Relaxed surfaces of ZnTiN2 (P3m1)

Miller indices refer to the conventional cell with roughly a = 3.1 Å, c = 5.2 Å. A slab's termination, or an adsorbate's site, needn't be the most stable one. Unless it was free, the lattice is the bulk crystal's, which may come from another functional.

A (10-11) slab (14 N, 7 Ti and 7 Zn atoms), relaxed in r2SCAN with the first 12 atoms held:
28
Lattice="3.0651 0 0 1.5325 5.8391 0 0 0 29.7631" pbc="T T F"
N 3.065 0.504 12.079
Ti 3.065 5.118 12.447
N 1.533 3.575 12.653
Zn 3.065 2.223 12.956
N 3.065 5.137 14.443
Ti 1.533 3.912 14.811
N 3.065 2.369 15.017
Zn 1.533 1.016 15.32
N 1.533 3.93 16.807
Ti 3.065 2.705 17.175
N 1.533 1.162 17.381
Zn 1.533 5.649 17.684
N 3.054 2.847 7.426
Ti 1.504 1.759 7.809
Zn 3.095 4.701 7.763
N 3.088 0.146 7.952
N 1.527 1.677 9.748
Ti 3.077 0.375 10.013
N 3.063 4.765 10.357
Zn 1.529 3.432 10.491
N 3.064 2.696 19.231
Ti 1.532 1.52 19.467
N 1.53 5.759 19.78
Zn 3.059 4.395 20.054
Ti 3.072 0.171 21.699
N 1.529 1.432 21.693
N 3.047 4.539 22.132
Zn 1.513 3.261 22.239

A (11-20) slab (14 N, 7 Ti and 7 Zn atoms), relaxed in r2SCAN:
28
Lattice="5.2008 0 0 0 5.3089 0 0 0 23.8953" pbc="T T F"
Zn 5.031 0.51 7.23
N 1.127 1.871 7.332
N 3.326 5.067 7.307
Ti 2.238 3.457 7.574
Ti 2.428 0.741 8.67
Zn 5.198 2.737 8.838
N 1.106 4.456 8.775
N 3.287 2.587 8.875
Zn 0.031 0.062 10.382
N 1.048 1.822 10.406
N 3.297 5.262 10.395
Ti 2.342 3.387 10.474
Ti 2.423 0.717 11.948
N 3.301 2.604 11.948
Zn 0.017 2.653 11.948
N 1.106 4.432 11.948
Ti 2.342 3.387 13.422
Zn 0.031 0.062 13.513
N 1.048 1.822 13.489
N 3.297 5.262 13.5
N 3.287 2.587 15.021
Zn 5.198 2.737 15.057
N 1.106 4.456 15.12
Ti 2.428 0.741 15.226
Ti 2.238 3.457 16.321
N 1.127 1.871 16.563
N 3.326 5.067 16.589
Zn 5.031 0.51 16.665

A (10-12) slab (14 N, 7 Ti and 7 Zn atoms), relaxed in r2SCAN with the first 12 atoms held:
28
Lattice="3.0651 0 0 0 7.4319 0 0 0 26.3245" pbc="T T F"
Zn 0 3.643 11.065
N 1.533 5.021 11.208
N 1.533 0.396 11.544
Ti 0 6.55 11.503
Zn 1.533 1.747 12.923
N 0 3.125 13.065
Ti 1.533 4.653 13.361
N 0 5.932 13.402
Zn 0 7.282 14.78
N 1.533 1.229 14.923
Ti 0 2.757 15.219
N 1.533 4.036 15.259
Zn 0 0.217 7.406
N 1.533 1.401 7.472
N 1.533 4.109 7.849
Ti 0 2.973 7.874
Zn 1.533 5.535 9.116
N 0 6.919 9.333
Ti 1.533 1.014 9.665
N 0 2.289 9.717
Zn 1.533 5.357 16.628
N 0 6.754 16.78
Ti 1.533 0.93 17.166
N 0 2.172 17.161
Zn 0 3.62 18.429
N 1.533 4.85 18.657
Ti 0 6.402 18.688
N 1.533 0.157 18.913

A (20-21) slab (16 N, 8 Ti and 8 Zn atoms), relaxed in r2SCAN with the first 12 atoms held:
32
Lattice="3.0651 0 0 1.5325 10.735 0 0 0 24.8716" pbc="T T F"
Ti 3.065 1.404 10.551
N 3.065 10.679 11.092
N 1.533 7.557 11.208
Zn 1.533 9.427 11.685
Ti 3.065 6.443 11.837
N 1.533 4.983 12.378
N 3.065 1.861 12.494
Zn 3.065 3.731 12.971
Ti 1.533 0.747 13.123
N 1.533 10.023 13.664
N 3.065 6.901 13.78
Zn 3.065 8.771 14.257
N 3.065 2.976 7.283
Ti 1.533 2.025 8.039
Zn 3.065 4.569 8.11
N 3.065 0.629 8.585
N 3.065 8.192 8.672
Zn 3.065 10.081 8.829
Ti 1.533 7.278 9.279
N 3.065 5.644 9.628
N 1.533 2.56 9.93
Zn 1.533 4.427 10.443
Ti 1.533 5.825 14.554
N 3.065 4.3 14.953
N 1.533 1.125 15.127
Ti 1.533 10.648 15.524
Zn 1.533 2.963 15.655
N 3.065 9.38 16.251
N 1.533 6.283 16.371
Zn 1.533 8.129 16.642
Ti 3.065 4.787 16.912
N 1.533 3.813 17.437
